Relaxed structures from a DFT study of these cases:
- Ge in place of one Al atom in the top plane of the Al-terminated θ-CuAl2(001) surface
- Ge in place of one Al atom 2.3 Å below the Al-terminated θ-CuAl2(001) surface
- Ge in place of one Al atom 4.7 Å below the Al-terminated θ-CuAl2(001) surface

They can include metastable forms, forms that only their symmetry keeps from distorting, and reference structures, such as a clean host or a free molecule. Many lattices were held, and may come from another functional. Learned potentials proposed many of the starting structures, and made any amorphous part.

A slab (47 Al, 20 Cu and 1 Ge atoms), relaxed in rev-vdW-DF2 with the first 24 atoms held:
68
Lattice="8.5418 0 0 0 8.5418 0 0 0 25.7" pbc="T T F"
Al 2.135 0.783 5.5
Al 5.054 2.135 5.5
Al 7.758 2.135 5.5
Al 2.135 3.488 5.5
Al 6.406 5.054 5.5
Al 0.783 6.406 5.5
Al 3.488 6.406 5.5
Al 6.406 7.758 5.5
Cu 0 0 6.717
Cu 4.271 0 6.717
Cu 0 4.271 6.717
Cu 4.271 4.271 6.717
Al 6.406 0.783 7.934
Al 0.783 2.135 7.934
Al 3.488 2.135 7.934
Al 6.406 3.488 7.934
Al 2.135 5.054 7.934
Al 5.054 6.406 7.934
Al 7.758 6.406 7.934
Al 2.135 7.758 7.934
Cu 0 0 9.15
Cu 4.271 0 9.15
Cu 0 4.271 9.15
Cu 4.271 4.271 9.15
Al 2.136 0.78 10.368
Al 5.038 2.136 10.367
Al 7.763 2.136 10.361
Al 2.136 3.492 10.368
Al 6.405 5.048 10.363
Al 0.778 6.406 10.36
Al 3.5 6.407 10.364
Al 6.405 7.766 10.362
Cu 8.539 0.003 11.561
Cu 4.27 4.275 11.567
Cu 8.539 4.269 11.561
Cu 4.269 8.538 11.567
Al 6.4 0.783 12.735
Al 0.792 2.136 12.74
Al 6.401 3.488 12.736
Al 2.136 5.05 12.746
Al 7.751 6.407 12.732
Al 2.137 7.763 12.746
Al 3.499 2.136 12.758
Al 5.048 6.407 12.761
Cu 0.002 0.005 13.976
Cu 0.002 4.269 13.976
Cu 4.273 4.276 13.997
Cu 4.273 8.538 13.997
Al 7.763 2.137 15.142
Al 6.415 5.039 15.143
Al 0.806 6.408 15.101
Al 6.415 7.778 15.143
Al 2.147 0.787 15.158
Al 5.059 2.137 15.157
Al 2.147 3.484 15.159
Al 3.496 6.408 15.182
Cu -0.001 0.012 16.456
Cu -0.001 4.261 16.456
Cu 4.277 4.28 16.506
Cu 4.278 8.536 16.507
Al 6.425 0.844 17.44
Al 0.846 2.136 17.43
Al 6.424 3.432 17.44
Al 2.109 5.094 17.445
Ge 5.288 6.408 17.361
Al 7.881 6.407 17.449
Al 2.109 7.724 17.447
Al 3.467 2.137 17.469

A slab (47 Al, 20 Cu and 1 Ge atoms), relaxed in rev-vdW-DF2 with the first 24 atoms held:
68
Lattice="8.5418 0 0 0 8.5418 0 0 0 25.7" pbc="T T F"
Al 2.135 0.783 5.5
Al 5.054 2.135 5.5
Al 7.758 2.135 5.5
Al 2.135 3.488 5.5
Al 6.406 5.054 5.5
Al 0.783 6.406 5.5
Al 3.488 6.406 5.5
Al 6.406 7.758 5.5
Cu 0 0 6.717
Cu 4.271 0 6.717
Cu 0 4.271 6.717
Cu 4.271 4.271 6.717
Al 6.406 0.783 7.934
Al 0.783 2.135 7.934
Al 3.488 2.135 7.934
Al 6.406 3.488 7.934
Al 2.135 5.054 7.934
Al 5.054 6.406 7.934
Al 7.758 6.406 7.934
Al 2.135 7.758 7.934
Cu 0 0 9.15
Cu 4.271 0 9.15
Cu 0 4.271 9.15
Cu 4.271 4.271 9.15
Al 2.126 0.776 10.362
Al 5.049 2.134 10.372
Al 7.76 2.135 10.371
Al 2.126 3.492 10.361
Al 6.401 5.047 10.367
Al 0.77 6.406 10.373
Al 3.482 6.406 10.354
Al 6.401 7.764 10.366
Cu 4.264 0.001 11.563
Cu 4.264 4.267 11.562
Cu 8.527 4.272 11.576
Cu 8.527 8.538 11.577
Al 3.471 2.133 12.746
Al 2.122 5.044 12.721
Al 5.009 6.404 12.747
Al 7.722 6.405 12.745
Al 2.121 7.766 12.722
Al 6.385 0.777 12.765
Al 0.761 2.133 12.761
Al 6.385 3.487 12.762
Cu 8.516 0.003 14.013
Cu 4.231 4.271 13.991
Cu 8.515 4.261 14.01
Cu 4.23 8.535 13.994
Al 2.12 0.793 15.179
Al 5.008 2.131 15.159
Al 7.711 2.131 15.185
Al 2.121 3.469 15.173
Al 6.357 5.048 15.173
Ge 0.822 6.401 15.169
Al 3.464 6.402 15.167
Al 6.357 7.758 15.173
Cu 8.504 0.024 16.517
Cu 8.5 4.239 16.513
Cu 4.216 4.295 16.493
Cu 4.212 8.509 16.498
Al 6.339 0.815 17.46
Al 0.864 2.135 17.451
Al 3.495 2.133 17.494
Al 6.338 3.441 17.458
Al 2.085 5.035 17.544
Al 5.095 6.402 17.474
Al 7.747 6.403 17.475
Al 2.086 7.737 17.536

A slab (47 Al, 20 Cu and 1 Ge atoms), relaxed in rev-vdW-DF2 with the first 24 atoms held:
68
Lattice="8.5418 0 0 0 8.5418 0 0 0 25.7" pbc="T T F"
Al 2.135 0.783 5.5
Al 5.054 2.135 5.5
Al 7.758 2.135 5.5
Al 2.135 3.488 5.5
Al 6.406 5.054 5.5
Al 0.783 6.406 5.5
Al 3.488 6.406 5.5
Al 6.406 7.758 5.5
Cu 0 0 6.717
Cu 4.271 0 6.717
Cu 0 4.271 6.717
Cu 4.271 4.271 6.717
Al 6.406 0.783 7.934
Al 0.783 2.135 7.934
Al 3.488 2.135 7.934
Al 6.406 3.488 7.934
Al 2.135 5.054 7.934
Al 5.054 6.406 7.934
Al 7.758 6.406 7.934
Al 2.135 7.758 7.934
Cu 0 0 9.15
Cu 4.271 0 9.15
Cu 0 4.271 9.15
Cu 4.271 4.271 9.15
Al 6.408 5.032 10.331
Al 6.407 7.781 10.331
Al 2.148 0.777 10.375
Al 5.05 2.135 10.371
Al 7.774 2.135 10.372
Al 2.148 3.493 10.374
Al 0.791 6.406 10.372
Al 3.518 6.406 10.38
Cu 0.015 0.011 11.572
Cu 0.015 4.258 11.572
Cu 4.301 4.276 11.575
Cu 4.301 8.535 11.575
Ge 7.703 6.405 12.745
Al 6.415 0.792 12.772
Al 0.819 2.134 12.76
Al 3.535 2.134 12.774
Al 6.415 3.476 12.771
Al 2.17 5.039 12.766
Al 5.079 6.405 12.769
Al 2.171 7.769 12.765
Cu 0.017 0.006 14.003
Cu 0.017 4.261 14.003
Cu 4.304 4.28 14.015
Cu 4.305 8.529 14.015
Al 2.159 0.781 15.178
Al 5.058 2.134 15.197
Al 7.761 2.133 15.183
Al 2.157 3.486 15.181
Al 6.416 5.04 15.226
Al 0.799 6.405 15.166
Al 3.517 6.405 15.2
Al 6.417 7.764 15.225
Cu 0.014 4.27 16.494
Cu 4.28 4.269 16.523
Cu 0.014 8.537 16.493
Cu 4.281 8.538 16.522
Al 6.423 0.82 17.479
Al 0.83 2.132 17.455
Al 3.452 2.132 17.483
Al 6.421 3.445 17.481
Al 2.139 5.092 17.47
Al 5.117 6.403 17.496
Al 7.75 6.404 17.478
Al 2.14 7.719 17.469
